Relaxed structures from a DFT study of interstitial H at the intrinsic stacking fault on (111) in ZnSe (F-43m)

They can include metastable forms and reference structures, such as a clean host or a free molecule. Learned potentials proposed many of the starting structures, and made any amorphous part.

A guest at one site (HSe96Zn96, charge +1), relaxed in r2SCAN:
193
Lattice="12.0207 -6.9402 0 0 13.8803 0 0 0 26.1967" pbc="T T T"
Se 6.011 -3.467 2.443
Se 10.019 -3.467 2.439
Se 0 0.002 2.441
Se 4.006 0.002 2.441
Se 8.009 0.006 2.437
Se 2.003 3.473 2.44
Se 6.008 3.474 2.439
Se 10.015 3.473 2.443
Se -0.001 6.945 2.436
Se 4.007 6.945 2.436
Se 8.018 6.946 2.437
Se 2.003 10.414 2.442
Zn 8.016 -4.622 3.249
Zn 10.013 -1.15 3.237
Zn 0 2.316 3.248
Zn 4.006 2.316 3.248
Zn 8.011 2.318 3.249
Zn 2.003 5.789 3.241
Zn 6.013 5.79 3.237
Zn -0.001 9.257 3.248
Zn 4.007 9.257 3.248
Zn 2.003 -1.153 3.251
Zn 6.01 -1.153 3.25
Zn 10.017 5.787 3.25
Se 8.018 -4.619 5.709
Se 6.008 -1.151 5.71
Se 2.003 -1.149 5.713
Se 10.006 -1.143 5.694
Se -0.001 2.32 5.71
Se 4.007 2.32 5.71
Se 8.008 2.322 5.709
Se 12.019 2.318 5.708
Se 2.003 5.793 5.701
Se 6.02 5.797 5.694
Se 10.018 5.789 5.71
Se 4.007 9.259 5.708
Zn 10.017 -5.779 6.517
Zn 4.007 -2.31 6.513
Zn 8.013 -2.306 6.514
Zn 12.008 -2.296 6.483
Zn 2.003 1.165 6.508
Zn 6.01 1.161 6.517
Zn 10.013 1.166 6.51
Zn 4.018 4.644 6.482
Zn 8.014 4.634 6.514
Zn 2.003 8.105 6.513
Zn 6.014 8.107 6.511
Zn -0.001 11.57 6.513
Se 11.991 -2.283 8.947
Se 4.035 4.657 8.947
Se 10.019 -5.78 8.984
Se 8.015 -2.303 8.976
Se 2.003 1.172 8.99
Se 6.007 1.16 8.984
Se 10.006 1.169 8.972
Se 8.011 4.637 8.976
Se 2.003 8.105 8.977
Se 6.021 8.109 8.972
Se 0.002 11.566 8.977
Se 4.004 11.566 8.977
Zn 2.003 3.517 9.62
Zn 6.016 -3.462 9.788
Zn 10.011 -3.467 9.787
Zn 4.006 -0.004 9.766
Zn 8.013 0.005 9.801
Zn 12.01 0.027 9.783
Zn 6.016 3.473 9.787
Zn 10.011 3.478 9.788
Zn 8.013 6.946 9.801
Zn 4.016 6.967 9.783
Zn 2.003 10.412 9.8
Zn 0 13.876 9.766
Se 2.003 3.834 12.142
Se 6.035 -3.478 12.253
Se 10.009 -3.478 12.259
Se 4.056 -0.037 12.254
Se 8.005 0 12.267
Se 12.007 0.05 12.253
Se 6.018 3.462 12.259
Se 9.991 3.462 12.253
Se 8.022 6.94 12.267
Se 11.971 6.903 12.255
Se 4.02 6.99 12.253
Se 2.003 10.42 12.267
H 2.002 2.43 12.581
Zn 8.012 -2.306 13.105
Zn 11.882 -2.212 13.139
Zn 6.034 1.168 13.141
Zn 9.991 1.168 13.105
Zn 8.015 4.634 13.105
Zn 11.983 4.568 13.102
Zn 4.145 4.728 13.139
Zn 2.003 8.114 13.109
Zn 6.037 8.108 13.105
Zn 9.993 8.108 13.142
Zn 4.043 11.508 13.102
Zn 2.004 0.463 13.341
Se 8.013 -2.318 15.556
Se 12.006 -2.314 15.561
Se 2.002 1.118 15.624
Se 6.01 1.15 15.578
Se 10.013 1.151 15.555
Se 4.021 4.626 15.561
Se 8.014 4.622 15.556
Se 12.017 4.611 15.555
Se 2.003 8.089 15.557
Se 6.013 8.091 15.555
Se 10.017 8.091 15.578
Se 4.01 11.551 15.556
Zn 10.001 -3.476 16.402
Zn 4.039 -0.036 16.429
Zn 8.02 -0.01 16.394
Zn 12.017 0.009 16.392
Zn 2.003 3.501 16.364
Zn 6.025 3.464 16.402
Zn 10.01 3.459 16.391
Zn 4.01 6.949 16.392
Zn 8.006 6.93 16.395
Zn 11.987 6.903 16.429
Zn 2.003 10.399 16.39
Zn 6.017 10.399 16.391
Se 10.016 -3.475 18.839
Se 8.014 -0.007 18.836
Se 2.003 3.456 18.807
Se 6.011 3.466 18.839
Se 10.015 3.461 18.832
Se -0.001 6.933 18.832
Se 4.007 6.933 18.831
Se 8.012 6.933 18.836
Se 2.003 10.401 18.831
Se 6.011 10.402 18.833
Se 4.011 -0.015 18.857
Se 12.015 6.925 18.857
Zn 2.003 5.773 19.646
Zn 12.019 -4.632 19.653
Zn 6.02 -1.171 19.667
Zn 10.017 -1.16 19.66
Zn 4.008 2.308 19.653
Zn 8.014 2.305 19.659
Zn 12.019 2.307 19.656
Zn 6.01 5.78 19.66
Zn 10.006 5.769 19.668
Zn 4.007 9.247 19.656
Zn 8.012 9.245 19.659
Zn 2.003 12.707 19.667
Se 6.012 -1.163 22.11
Se 10.018 -1.16 22.104
Se 0.002 2.311 22.098
Se 4.004 2.311 22.098
Se 8.012 2.31 22.103
Se 2.003 5.777 22.093
Se 6.009 5.78 22.104
Se 10.015 5.777 22.11
Se -0.001 9.249 22.101
Se 4.007 9.249 22.101
Se 8.014 9.25 22.103
Se 2.003 12.717 22.11
Zn 8.016 -2.318 22.924
Zn 2.003 1.152 22.92
Zn 6.008 1.154 22.918
Zn 10.016 1.154 22.921
Zn 0.001 4.624 22.918
Zn 4.005 4.624 22.918
Zn 8.01 4.622 22.924
Zn 12.019 4.62 22.924
Zn 2.003 8.091 22.914
Zn 6.011 8.094 22.921
Zn 10.019 8.094 22.918
Zn 4.008 11.56 22.924
Se 10.02 -5.783 25.367
Se 8.015 -2.314 25.373
Se 2.003 1.156 25.37
Se 6.007 1.157 25.367
Se 10.016 1.157 25.37
Se 0.001 4.627 25.368
Se 4.005 4.627 25.368
Se 8.012 4.626 25.373
Se 2.003 8.096 25.365
Se 6.011 8.097 25.37
Se -0.001 11.565 25.373
Se 4.007 11.565 25.373
Zn 6.011 -3.47 26.185
Zn 10.019 -3.471 26.182
Zn 0 -0.001 26.183
Zn 4.006 -0.001 26.183
Zn 8.011 0.001 26.179
Zn 2.003 3.47 26.182
Zn 6.008 3.47 26.182
Zn 10.015 3.47 26.185
Zn 0 6.941 26.179
Zn 4.006 6.941 26.178
Zn 8.016 6.942 26.179
Zn 2.003 10.408 26.184

A guest at one site (HSe96Zn96, charge +1), relaxed in r2SCAN:
193
Lattice="12.0207 -6.9402 0 0 13.8803 0 0 0 26.1967" pbc="T T T"
Zn 10.01 -3.465 0.008
Zn 8.027 -0.004 0
Zn 12.018 0.015 0
Zn 6.017 3.475 0.008
Zn 10.006 3.462 0
Zn 8 6.936 0
Zn 4.009 6.955 0
Zn 2.003 10.403 0.008
Zn 6.021 10.402 0
Zn 4.145 -0.079 0.08
Zn 2.003 3.631 0.08
Zn 11.882 6.861 0.08
Se 6.012 -3.47 2.445
Se 10.014 -3.468 2.449
Se 8.015 0 2.446
Se 6.013 3.472 2.449
Se 10.015 3.47 2.445
Se 0 6.943 2.445
Se 4.007 6.943 2.446
Se 8.012 6.94 2.445
Se 2.003 10.408 2.449
Se 4.021 -0.008 2.5
Se 2.003 3.488 2.5
Se 12.006 6.933 2.5
Zn 12.004 -4.617 3.293
Zn 6.036 -1.171 3.3
Zn 10.019 -1.152 3.274
Zn 4.023 2.324 3.293
Zn 8.016 2.311 3.274
Zn 12.016 2.314 3.274
Zn 2.003 5.814 3.3
Zn 6.008 5.788 3.274
Zn 9.991 5.769 3.3
Zn 4.011 9.254 3.274
Zn 8.011 9.251 3.274
Zn 2.003 12.705 3.293
Se 8.014 -4.627 5.718
Se 12.019 -4.625 5.732
Se 6.017 -1.16 5.736
Se 10.018 -1.156 5.718
Se 4.008 2.315 5.732
Se 8.013 2.313 5.718
Se 2.003 5.792 5.736
Se 6.009 5.784 5.718
Se 10.01 5.78 5.736
Se -0.001 9.255 5.718
Se 4.007 9.255 5.718
Se 2.003 12.722 5.732
Zn 8.022 -2.317 6.546
Zn 12.019 -2.309 6.546
Zn 2.003 1.157 6.546
Zn 6.014 1.157 6.545
Zn 10.017 1.157 6.538
Zn 4.008 4.632 6.545
Zn 8.005 4.623 6.547
Zn 12.018 4.624 6.545
Zn 2.003 8.107 6.547
Zn 6.01 8.098 6.538
Zn 10.013 8.097 6.546
Zn 4.009 11.564 6.546
Se 10.016 -5.783 8.991
Se 4.007 -2.313 8.992
Se 8.016 -2.314 8.992
Se 2.003 1.157 8.992
Se 6.011 1.157 8.991
Se 10.017 1.157 8.986
Se -0.001 4.628 8.992
Se 4.007 4.628 8.991
Se 8.011 4.626 8.992
Se 2.003 8.101 8.992
Se 6.01 8.098 8.986
Se -0.001 11.567 8.991
Zn 6.011 -3.471 9.808
Zn 10.018 -3.47 9.813
Zn -0.001 0 9.809
Zn 4.007 0 9.809
Zn 8.015 0.001 9.808
Zn 2.003 3.472 9.809
Zn 6.009 3.47 9.813
Zn 10.016 3.47 9.808
Zn -0.001 6.942 9.808
Zn 4.007 6.942 9.808
Zn 8.012 6.941 9.808
Zn 2.003 10.413 9.813
Se 6.01 -3.47 12.265
Se 10.017 -3.469 12.269
Se 0 0.001 12.267
Se 4.007 0.001 12.267
Se 8.014 0.002 12.265
Se 12.019 0.001 12.265
Se 2.003 3.471 12.267
Se 6.01 3.471 12.269
Se 10.017 3.47 12.265
Se 4.008 6.941 12.265
Se 8.013 6.942 12.265
Se 2.003 10.411 12.269
Zn 10.016 -5.784 13.082
Zn 4.008 -2.313 13.082
Zn 8.011 -2.312 13.08
Zn 2.003 1.157 13.082
Zn 6.011 1.157 13.082
Zn 10.017 1.157 13.083
Zn 0 4.628 13.082
Zn 4.006 4.628 13.082
Zn 8.015 4.629 13.08
Zn 12.019 4.627 13.082
Zn 2.003 8.095 13.08
Zn 6.01 8.097 13.083
Se 10.016 -5.783 15.544
Se 4.007 -2.314 15.544
Se 8.007 -2.309 15.54
Se 2.003 1.157 15.545
Se 6.011 1.158 15.544
Se 10.017 1.157 15.545
Se -0.001 4.628 15.544
Se 4.007 4.628 15.544
Se 8.02 4.631 15.54
Se 2.003 8.09 15.54
Se 6.01 8.098 15.545
Se -0.001 11.567 15.544
Zn 12.019 -6.94 16.346
Zn 10.01 -3.466 16.337
Zn 4.008 0 16.346
Zn 2.003 3.472 16.346
Zn 6.017 3.475 16.337
Zn 2.003 10.403 16.337
Zn 8.015 0.002 16.354
Zn 12.019 0.001 16.354
Zn 10.017 3.469 16.354
Zn 4.008 6.941 16.354
Zn 8.012 6.942 16.354
Zn 6.01 10.409 16.354
Se 9.993 -3.456 18.797
Se -0.001 0 18.812
Se 4.007 0 18.812
Se 8.014 0.003 18.814
Se 12.018 0 18.814
Se 2.003 3.471 18.812
Se 6.033 3.484 18.797
Se 10.019 3.469 18.814
Se 4.009 6.94 18.814
Se 8.013 6.943 18.814
Se 2.003 10.384 18.797
Se 6.008 10.409 18.814
Zn 11.987 -4.607 19.565
Zn 6.015 -1.159 19.613
Zn 10.016 -1.15 19.628
Zn 4.04 2.333 19.565
Zn 8.019 2.311 19.628
Zn 12.015 2.31 19.628
Zn 2.003 5.79 19.613
Zn 6.011 5.791 19.628
Zn 10.012 5.781 19.613
Zn 4.012 9.251 19.628
Zn 8.008 9.252 19.628
Zn 2.003 12.686 19.565
Se 8.015 -4.629 22.089
Se 11.971 -4.597 22.055
Se 6.027 -1.166 22.077
Se 10.02 -1.156 22.089
Se 4.057 2.343 22.054
Se 8.012 2.311 22.089
Se 12.019 2.317 22.089
Se 2.003 5.804 22.077
Se 6.007 5.784 22.089
Se 10 5.774 22.077
Se 4.008 9.257 22.089
Se 2.003 12.667 22.055
Zn 2.004 1.157 22.183
Zn 4.051 -2.319 22.909
Zn 8.029 -2.321 22.916
Zn 6.038 1.122 22.909
Zn 10.017 1.158 22.91
Zn 7.999 4.619 22.916
Zn 11.976 4.621 22.909
Zn 0.017 4.669 22.909
Zn 3.99 4.67 22.909
Zn 2.003 8.115 22.916
Zn 6.01 8.098 22.91
Zn 9.989 8.062 22.909
H 2.003 1.157 24.28
Se 10.007 -5.778 25.362
Se 8.015 -2.313 25.367
Se 12.011 -2.306 25.362
Se 6.02 1.162 25.362
Se 10.017 1.157 25.363
Se 4.016 4.634 25.362
Se 8.012 4.627 25.367
Se 12.019 4.616 25.362
Se 2.003 8.099 25.367
Se 6.01 8.098 25.363
Se 4.008 11.556 25.362
Se 2.003 1.157 25.753

A guest at one site (HSe96Zn96, charge +1), relaxed in r2SCAN:
193
Lattice="12.0207 -6.9402 0 0 13.8803 0 0 0 26.1967" pbc="T T T"
Zn 6.027 -3.477 0.001
Zn 10.011 -3.441 0.022
Zn 8.042 -0.01 0
Zn 6.015 3.473 0.004
Zn 0.002 6.958 0.001
Zn 4.012 6.97 0
Zn 2.025 10.391 0.022
Zn 4.139 -0.104 0.07
Zn 1.979 3.636 0.071
Zn 11.545 6.665 0.185
Se 6.011 -3.469 2.447
Se 8.018 0.003 2.446
Se 6.016 3.473 2.446
Se 10.02 3.474 2.442
Se 0.001 6.941 2.447
Se 4.011 6.942 2.447
Se 8.018 6.94 2.442
Se 10.005 -3.462 2.455
Se 0.011 0.007 2.49
Se 4.016 -0.003 2.48
Se 2.005 3.479 2.48
Se 2.004 10.396 2.455
Zn 12.002 -4.587 3.287
Zn 6.032 -1.165 3.291
Zn 10.018 -1.145 3.282
Zn 4.025 2.324 3.284
Zn 8.017 2.314 3.275
Zn 12.013 2.307 3.28
Zn 2.007 5.806 3.291
Zn 6.012 5.786 3.275
Zn 9.996 5.772 3.308
Zn 4.018 9.248 3.282
Zn 8.004 9.25 3.28
Zn 2.028 12.688 3.286
Se 8.013 -4.627 5.721
Se 2.003 -1.156 5.723
Se 6.014 -1.157 5.729
Se 10.018 -1.156 5.723
Se 0 2.313 5.723
Se 4.01 2.315 5.723
Se 8.016 2.314 5.718
Se 2.005 5.788 5.729
Se 6.012 5.785 5.718
Se 10.015 5.783 5.736
Se -0.001 9.253 5.721
Se 4.008 9.254 5.723
Zn 10.014 -5.779 6.548
Zn 4.01 -2.315 6.546
Zn 8.018 -2.315 6.547
Zn 2.007 1.159 6.544
Zn 6.015 1.158 6.545
Zn 10.017 1.157 6.545
Zn 0 4.63 6.546
Zn 4.01 4.63 6.545
Zn 8.007 4.623 6.548
Zn 2.004 8.101 6.547
Zn 6.01 8.096 6.545
Zn 0.002 11.562 6.548
Se 10.017 -5.783 8.991
Se 4.006 -2.313 8.99
Se 8.015 -2.314 8.991
Se 2.003 1.157 8.988
Se 6.011 1.157 8.989
Se 10.017 1.157 8.989
Se 0 4.627 8.99
Se 4.008 4.627 8.989
Se 8.013 4.626 8.991
Se 2.003 8.098 8.991
Se 6.01 8.097 8.989
Se 0 11.567 8.991
Zn 6.01 -3.47 9.812
Zn 10.017 -3.47 9.815
Zn 0 0 9.812
Zn 4.007 0.001 9.811
Zn 8.014 0 9.812
Zn 2.004 3.471 9.811
Zn 6.01 3.47 9.814
Zn 10.017 3.469 9.812
Zn 0 6.941 9.812
Zn 4.007 6.94 9.812
Zn 8.013 6.941 9.812
Zn 2.004 10.411 9.815
Se 6.009 -3.471 12.266
Se 10.016 -3.47 12.269
Se -0.001 0 12.267
Se 4.006 0 12.266
Se 8.013 0 12.267
Se 12.02 0 12.266
Se 2.003 3.47 12.266
Se 6.01 3.47 12.268
Se 10.017 3.469 12.267
Se 4.006 6.94 12.267
Se 8.013 6.941 12.267
Se 2.003 10.41 12.269
Zn 10.016 -5.784 13.087
Zn 4.006 -2.314 13.086
Zn 8.012 -2.313 13.086
Zn 2.003 1.156 13.086
Zn 6.01 1.156 13.086
Zn 10.016 1.156 13.087
Zn -0.001 4.627 13.086
Zn 4.006 4.627 13.086
Zn 8.014 4.627 13.085
Zn 2.002 8.095 13.086
Zn 6.009 8.097 13.087
Zn -0.001 11.567 13.087
Se 8.01 -2.313 15.545
Se 12.018 -2.314 15.545
Se 2.002 1.156 15.546
Se 6.009 1.156 15.545
Se 10.016 1.155 15.547
Se 4.006 4.626 15.545
Se 8.016 4.628 15.544
Se 12.019 4.625 15.546
Se 2.002 8.093 15.545
Se 6.008 8.096 15.547
Se 10.015 8.096 15.546
Se 4.005 11.565 15.545
Zn 6.012 3.471 16.348
Zn 10.013 -3.469 16.35
Zn 4.006 -0.002 16.352
Zn 8.012 0 16.357
Zn 12.019 -0.001 16.357
Zn 2.002 3.47 16.352
Zn 10.016 3.468 16.356
Zn 4.006 6.939 16.357
Zn 8.011 6.94 16.356
Zn 12.019 6.939 16.352
Zn 2.002 10.406 16.35
Zn 6.008 10.409 16.357
Se 10.007 -3.467 18.809
Se 4.006 -0.003 18.812
Se 8.011 -0.001 18.816
Se 12.018 -0.002 18.816
Se 2.001 3.471 18.812
Se 6.018 3.475 18.806
Se 10.015 3.466 18.815
Se 4.005 6.938 18.816
Se 8.009 6.941 18.815
Se 12.017 6.938 18.814
Se 2.001 10.4 18.809
Se 6.007 10.409 18.816
Zn 12.01 -4.623 19.597
Zn 6.01 -1.159 19.62
Zn 10.014 -1.156 19.622
Zn 4.017 2.319 19.588
Zn 8.012 2.311 19.624
Zn 12.018 2.31 19.622
Zn 2.001 5.784 19.62
Zn 6.007 5.783 19.624
Zn 10.011 5.78 19.609
Zn 4.006 9.25 19.622
Zn 8.009 9.253 19.622
Zn 2.002 12.712 19.597
Se 11.99 -4.612 22.068
Se 6.012 -1.162 22.085
Se 10.012 -1.157 22.085
Se 4.014 2.318 22.056
Se 8.007 2.31 22.087
Se 12.016 2.308 22.086
Se 2 5.788 22.085
Se 6.004 5.779 22.087
Se 9.999 5.773 22.077
Se 4.004 9.249 22.085
Se 8.007 9.252 22.086
Se 2.001 12.689 22.068
Zn 1.969 1.137 22.704
Zn 4.022 -2.323 22.893
Zn 8.016 -2.316 22.903
Zn 6.014 1.143 22.897
Zn 10.01 1.154 22.895
Zn -0.001 4.645 22.893
Zn 3.997 4.636 22.897
Zn 7.998 4.617 22.904
Zn 11.996 4.624 22.864
Zn 2.002 8.1 22.903
Zn 6.005 8.092 22.895
Zn 10.002 8.077 22.864
H 3.382 1.953 24.759
Se 9.986 -5.757 25.343
Se 2.194 1.267 25.286
Se 0.008 11.526 25.343
Se 8.015 -2.315 25.362
Se 11.999 -2.295 25.357
Se 10.023 1.149 25.354
Se 6.042 1.151 25.368
Se 8.014 4.627 25.363
Se 4.018 4.657 25.368
Se 2.003 8.099 25.362
Se 6.006 8.106 25.354
Se 4.012 11.539 25.357
Zn 9.994 3.436 26.19
Zn 7.973 6.937 26.19

A guest at one site (HSe96Zn96, charge +1), relaxed in r2SCAN:
193
Lattice="12.0207 -6.9402 0 0 13.8803 0 0 0 26.1967" pbc="T T T"
Zn 6.005 -3.468 -0.002
Zn 9.993 -3.49 -0.002
Zn 3.985 -0.02 0.022
Zn 12.006 0.004 0.001
Zn 1.848 3.402 0.036
Zn 12.012 6.938 -0.002
Zn 8.016 6.963 0.022
Zn 3.984 7.103 0.036
Zn 2.005 10.436 -0.002
Zn 6.601 3.125 0.233
Se 10.024 -3.477 2.444
Se 0.008 -0.006 2.443
Se 8.022 -0.009 2.444
Se 10.026 3.462 2.444
Se 0.002 6.935 2.444
Se 2.009 10.402 2.444
Se 6.016 10.4 2.443
Se 4.012 -0.024 2.454
Se 2.007 3.464 2.454
Se 6.028 3.456 2.51
Se 4.011 6.934 2.454
Se 8.034 6.941 2.454
Zn 8.022 -4.621 3.28
Zn 12.016 -4.639 3.282
Zn 6.025 -1.174 3.278
Zn 10.026 -1.168 3.276
Zn 3.988 2.269 3.278
Zn 8.06 2.283 3.327
Zn 1.996 5.784 3.276
Zn 6.036 5.816 3.278
Zn 10.036 5.773 3.278
Zn 0.01 9.246 3.276
Zn 4.012 9.258 3.282
Zn 1.999 12.708 3.28
Se 6.016 -1.165 5.719
Se 10.022 -1.165 5.718
Se 0.004 2.307 5.721
Se 4.012 2.307 5.716
Se 8.026 2.302 5.749
Se 2.007 5.778 5.716
Se 6.014 5.776 5.716
Se 10.024 5.777 5.719
Se 0.006 9.247 5.718
Se 4.012 9.247 5.721
Se 8.019 9.248 5.72
Se 2.007 12.716 5.72
Zn 8.02 -2.32 6.544
Zn 2.006 1.148 6.543
Zn 6.011 1.144 6.545
Zn 0.003 4.62 6.542
Zn 4.008 4.622 6.54
Zn 8.022 4.627 6.545
Zn 2.008 8.091 6.542
Zn 6.016 8.092 6.543
Zn 10.021 8.091 6.543
Zn 0.005 11.559 6.544
Zn 4.011 11.561 6.543
Zn 10.036 1.142 6.554
Se 8.016 -2.319 8.988
Se 10.023 1.15 8.995
Se 2.007 1.151 8.987
Se 6.011 1.151 8.989
Se 0.003 4.622 8.987
Se 4.009 4.621 8.984
Se 8.016 4.623 8.989
Se 2.006 8.091 8.987
Se 6.013 8.091 8.987
Se 10.02 8.092 8.987
Se 0.003 11.561 8.988
Se 4.009 11.561 8.987
Zn 10.02 -3.475 9.81
Zn 4.008 -0.006 9.812
Zn 8.015 -0.006 9.811
Zn 2.006 3.465 9.81
Zn 6.012 3.465 9.81
Zn 10.02 3.466 9.811
Zn 0.005 6.933 9.815
Zn 4.009 6.935 9.81
Zn 8.017 6.937 9.812
Zn 2.006 10.404 9.81
Zn 6.012 10.405 9.81
Zn 0.002 13.875 9.81
Se 10.017 -3.474 12.265
Se 4.006 -0.004 12.266
Se 8.012 -0.004 12.265
Se 2.004 3.466 12.264
Se 6.01 3.467 12.264
Se 10.017 3.468 12.265
Se 0.001 6.936 12.268
Se 4.007 6.936 12.264
Se 8.014 6.937 12.266
Se 2.003 10.406 12.265
Se 6.01 10.406 12.265
Se 0 13.877 12.265
Zn 8.013 -2.318 13.085
Zn 2.002 1.153 13.085
Zn 6.009 1.153 13.085
Zn 10.015 1.154 13.082
Zn 0 4.622 13.086
Zn 4.006 4.623 13.086
Zn 8.012 4.624 13.085
Zn 2.004 8.093 13.085
Zn 6.01 8.094 13.085
Zn 10.017 8.093 13.086
Zn 0 11.564 13.085
Zn 4.006 11.562 13.086
Se 8.011 -2.317 15.545
Se 12.017 -2.316 15.545
Se 2 1.154 15.545
Se 6.006 1.155 15.544
Se 10.01 1.157 15.54
Se 4.003 4.625 15.545
Se 8.01 4.625 15.544
Se 12.019 4.625 15.545
Se 2.001 8.095 15.545
Se 6.008 8.096 15.545
Se 10.015 8.095 15.545
Se 4.004 11.564 15.545
Zn 12.013 0 16.344
Zn 10.014 -3.472 16.356
Zn 4.003 -0.003 16.352
Zn 8.009 -0.003 16.351
Zn 2 3.467 16.353
Zn 6.007 3.468 16.353
Zn 10.014 3.47 16.351
Zn 4.005 6.939 16.354
Zn 8.011 6.939 16.352
Zn 12.017 6.937 16.356
Zn 2.001 10.408 16.356
Zn 6.008 10.409 16.356
Se 10.012 -3.471 18.815
Se 4.001 -0.005 18.811
Se 8.006 -0.003 18.81
Se 12.003 0.006 18.801
Se 1.997 3.468 18.814
Se 6.005 3.469 18.814
Se 10.012 3.473 18.81
Se 4.002 6.941 18.814
Se 8.011 6.942 18.811
Se 12.016 6.939 18.815
Se 1.999 10.409 18.815
Se 6.006 10.409 18.815
Zn 12.014 -4.629 19.62
Zn 6.004 -1.158 19.62
Zn 10.009 -1.158 19.617
Zn 4.002 2.307 19.608
Zn 8.012 2.311 19.605
Zn 12.014 2.316 19.617
Zn 1.984 5.791 19.586
Zn 6.01 5.786 19.608
Zn 10.012 5.784 19.62
Zn 4.002 9.255 19.62
Zn 8.009 9.254 19.621
Zn 1.997 12.722 19.621
Se 12.011 -4.631 22.084
Se 6.002 -1.156 22.085
Se 10.004 -1.157 22.079
Se 4.001 2.301 22.081
Se 8.023 2.304 22.073
Se 12.01 2.319 22.079
Se 1.958 5.806 22.052
Se 6.015 5.789 22.081
Se 10.009 5.784 22.085
Se 4.002 9.259 22.084
Se 8.007 9.252 22.084
Se 1.998 12.725 22.083
Zn 3.978 4.639 22.72
Zn 3.998 -2.309 22.9
Zn 8.005 -2.316 22.89
Zn 11.995 -2.323 22.886
Zn 10.025 1.149 22.9
Zn 1.985 1.152 22.893
Zn 6.026 1.161 22.863
Zn 8.014 4.605 22.863
Zn 12.015 4.63 22.89
Zn 1.995 8.118 22.886
Zn 6.002 8.109 22.894
Zn 10.006 8.096 22.9
Se 3.693 4.804 25.23
Se 6.02 1.093 25.346
Se 8.07 4.644 25.347
Se 4.01 -2.312 25.36
Se 8.007 -2.341 25.351
Se 11.97 -2.304 25.351
Se 2.004 1.144 25.358
Se 10.011 1.156 25.36
Se 1.966 8.13 25.351
Se 6.017 8.097 25.358
Se 10.014 8.087 25.36
Se 0.017 11.581 25.35
H 4.898 4.109 25.713
Zn 8.048 -0.061 26.191
Zn 10.085 3.465 26.191
